Relaxed structures from a DFT study of WBr4 adsorbed on W(110)

They can include metastable forms and reference structures, such as a clean host or a free molecule. Learned potentials proposed many of the starting structures, and made any amorphous part.

A slab (Br4W65), relaxed in rev-vdW-DF2 with the first 32 atoms held:
69
Lattice="10.9878 0 0 -3.6626 10.3594 0 0 0 25" pbc="T T F"
W 0 0 6
W 2.747 0 6
W 5.494 0 6
W 8.241 0 6
W -0.916 2.59 6
W 1.831 2.59 6
W 4.578 2.59 6
W 7.325 2.59 6
W -1.831 5.18 6
W 0.916 5.18 6
W 3.663 5.18 6
W 6.41 5.18 6
W -2.747 7.769 6
W 0 7.769 6
W 2.747 7.769 6
W 5.494 7.769 6
W 0.916 1.295 8.243
W 3.663 1.295 8.243
W 6.41 1.295 8.243
W 9.156 1.295 8.243
W 0 3.885 8.243
W 2.747 3.885 8.243
W 5.494 3.885 8.243
W 8.241 3.885 8.243
W -0.916 6.475 8.243
W 1.831 6.475 8.243
W 4.578 6.475 8.243
W 7.325 6.475 8.243
W -1.831 9.064 8.243
W 0.916 9.064 8.243
W 3.663 9.064 8.243
W 6.41 9.064 8.243
W 2.743 0.001 10.486
W 5.5 0.014 10.472
W 1.836 2.58 10.479
W 4.573 2.599 10.479
W 7.329 2.595 10.494
W 10.068 2.585 10.494
W 0.909 5.166 10.472
W 3.666 5.178 10.486
W 6.407 5.187 10.488
W 9.152 5.183 10.49
W -2.739 7.761 10.5
W 0.002 7.752 10.498
W 2.745 7.788 10.498
W 5.486 7.778 10.5
W -3.66 10.352 10.488
W 4.583 10.356 10.49
W 6.419 1.308 12.626
W -0.009 3.872 12.626
W 0.892 1.321 12.651
W 3.65 1.33 12.675
W 9.163 1.295 12.651
W 2.76 3.849 12.675
W 5.517 3.858 12.651
W 8.235 3.885 12.651
W 4.627 6.427 12.673
W 1.828 6.451 12.656
W 7.323 6.467 12.656
W -1.881 9.112 12.673
W 0.919 9.088 12.656
W 6.411 9.072 12.656
W -0.927 6.464 12.76
W 3.674 9.075 12.76
W 1.371 7.769 14.758
Br 3.04 5.591 14.925
Br -0.296 9.947 14.925
Br -0.674 6.409 15.459
Br 3.417 9.128 15.459

A slab (Br4W65), relaxed in rev-vdW-DF2 with the first 32 atoms held:
69
Lattice="10.9878 0 0 -3.6626 10.3594 0 0 0 25" pbc="T T F"
W 0 0 6
W 2.747 0 6
W 5.494 0 6
W 8.241 0 6
W -0.916 2.59 6
W 1.831 2.59 6
W 4.578 2.59 6
W 7.325 2.59 6
W -1.831 5.18 6
W 0.916 5.18 6
W 3.663 5.18 6
W 6.41 5.18 6
W -2.747 7.769 6
W 0 7.769 6
W 2.747 7.769 6
W 5.494 7.769 6
W 0.916 1.295 8.243
W 3.663 1.295 8.243
W 6.41 1.295 8.243
W 9.156 1.295 8.243
W 0 3.885 8.243
W 2.747 3.885 8.243
W 5.494 3.885 8.243
W 8.241 3.885 8.243
W -0.916 6.475 8.243
W 1.831 6.475 8.243
W 4.578 6.475 8.243
W 7.325 6.475 8.243
W -1.831 9.064 8.243
W 0.916 9.064 8.243
W 3.663 9.064 8.243
W 6.41 9.064 8.243
W 5.491 0.001 10.502
W 8.234 0.009 10.468
W 10.98 0.006 10.5
W 1.813 2.559 10.466
W 4.573 2.58 10.5
W 7.315 2.599 10.499
W 10.068 2.591 10.494
W -1.829 5.18 10.492
W 0.915 5.18 10.481
W 3.664 5.179 10.477
W 6.41 5.189 10.491
W -2.74 7.769 10.478
W 0.012 7.758 10.498
W 2.751 7.779 10.502
W 5.506 7.804 10.462
W -0.924 10.349 10.472
W 2.701 3.868 12.63
W 4.627 6.509 12.642
W 6.4 9.05 12.623
W -1.833 9.053 12.642
W 0.987 1.253 12.67
W 3.648 1.287 12.7
W 6.49 1.279 12.661
W 9.122 1.325 12.674
W -0.053 3.919 12.675
W 8.195 3.924 12.658
W -0.922 6.461 12.659
W 7.351 6.468 12.663
W 0.842 9.08 12.663
W 3.673 9.072 12.689
W 5.448 3.926 12.811
W 1.874 6.432 12.788
W 3.667 5.179 14.521
Br 5.212 1.963 14.823
Br -0.328 2.162 14.769
Br 2.095 8.38 14.838
Br 3.669 5.137 16.978

A slab (Br4W65), relaxed in rev-vdW-DF2 with the first 32 atoms held:
69
Lattice="10.9878 0 0 -3.6626 10.3594 0 0 0 25" pbc="T T F"
W 0 0 6
W 2.747 0 6
W 5.494 0 6
W 8.241 0 6
W -0.916 2.59 6
W 1.831 2.59 6
W 4.578 2.59 6
W 7.325 2.59 6
W -1.831 5.18 6
W 0.916 5.18 6
W 3.663 5.18 6
W 6.41 5.18 6
W -2.747 7.769 6
W 0 7.769 6
W 2.747 7.769 6
W 5.494 7.769 6
W 0.916 1.295 8.243
W 3.663 1.295 8.243
W 6.41 1.295 8.243
W 9.156 1.295 8.243
W 0 3.885 8.243
W 2.747 3.885 8.243
W 5.494 3.885 8.243
W 8.241 3.885 8.243
W -0.916 6.475 8.243
W 1.831 6.475 8.243
W 4.578 6.475 8.243
W 7.325 6.475 8.243
W -1.831 9.064 8.243
W 0.916 9.064 8.243
W 3.663 9.064 8.243
W 6.41 9.064 8.243
W 0 0 10.489
W 5.494 0 10.488
W 8.247 0.005 10.485
W -0.908 2.588 10.49
W 1.851 2.606 10.463
W 4.582 2.592 10.493
W 7.329 2.591 10.492
W -1.831 5.18 10.485
W 0.906 5.173 10.481
W 3.663 5.18 10.512
W 6.419 5.187 10.481
W -0.003 7.768 10.492
W 2.743 7.768 10.493
W 5.475 7.753 10.463
W 8.233 7.772 10.49
W -0.922 10.355 10.485
W 6.448 1.255 12.645
W 8.23 3.877 12.644
W -0.905 6.482 12.645
W 0.878 9.104 12.645
W 0.91 1.306 12.685
W 3.696 1.284 12.668
W 9.146 1.308 12.749
W -0.007 3.9 12.652
W 2.684 3.912 12.656
W 5.514 3.882 12.695
W 4.641 6.448 12.656
W 1.811 6.477 12.695
W 7.332 6.46 12.652
W -1.821 9.051 12.749
W 3.63 9.076 12.668
W 6.415 9.053 12.685
W 0 0 14.642
Br 3.993 2.986 14.777
Br 3.332 7.374 14.777
Br 9.073 1.357 15.502
Br -1.745 9.005 15.503

A slab (Br4W65), relaxed in rev-vdW-DF2 with the first 32 atoms held:
69
Lattice="10.9878 0 0 -3.6626 10.3594 0 0 0 25" pbc="T T F"
W 0 0 6
W 2.747 0 6
W 5.494 0 6
W 8.241 0 6
W -0.916 2.59 6
W 1.831 2.59 6
W 4.578 2.59 6
W 7.325 2.59 6
W -1.831 5.18 6
W 0.916 5.18 6
W 3.663 5.18 6
W 6.41 5.18 6
W -2.747 7.769 6
W 0 7.769 6
W 2.747 7.769 6
W 5.494 7.769 6
W 0.916 1.295 8.243
W 3.663 1.295 8.243
W 6.41 1.295 8.243
W 9.156 1.295 8.243
W 0 3.885 8.243
W 2.747 3.885 8.243
W 5.494 3.885 8.243
W 8.241 3.885 8.243
W -0.916 6.475 8.243
W 1.831 6.475 8.243
W 4.578 6.475 8.243
W 7.325 6.475 8.243
W -1.831 9.064 8.243
W 0.916 9.064 8.243
W 3.663 9.064 8.243
W 6.41 9.064 8.243
W 8.24 0.029 10.479
W 10.978 0.009 10.503
W -0.916 2.592 10.496
W 1.831 2.572 10.483
W 4.564 2.581 10.482
W 7.34 2.615 10.463
W -1.832 5.196 10.495
W 0.916 5.163 10.495
W 3.668 5.17 10.495
W 6.404 5.189 10.495
W 2.732 7.744 10.463
W -2.747 7.787 10.483
W 0 7.768 10.496
W 5.508 7.778 10.482
W -0.906 10.35 10.503
W 1.832 10.33 10.479
W 6.382 1.346 12.649
W -0.008 3.881 12.641
W -0.907 6.479 12.641
W 3.69 9.013 12.65
W 0.927 1.296 12.652
W 3.654 1.339 12.663
W 2.772 3.867 12.696
W 5.5 3.885 12.687
W 8.301 3.866 12.654
W 1.771 6.493 12.654
W 4.572 6.475 12.687
W 7.3 6.492 12.696
W 6.418 9.02 12.662
W -1.842 9.063 12.652
W 9.135 1.273 12.764
W 0.938 9.086 12.764
W 6.869 0.001 14.665
Br 7.002 4.749 14.788
Br 3.07 5.611 14.788
Br 9.039 0.982 15.491
Br 1.036 9.379 15.491
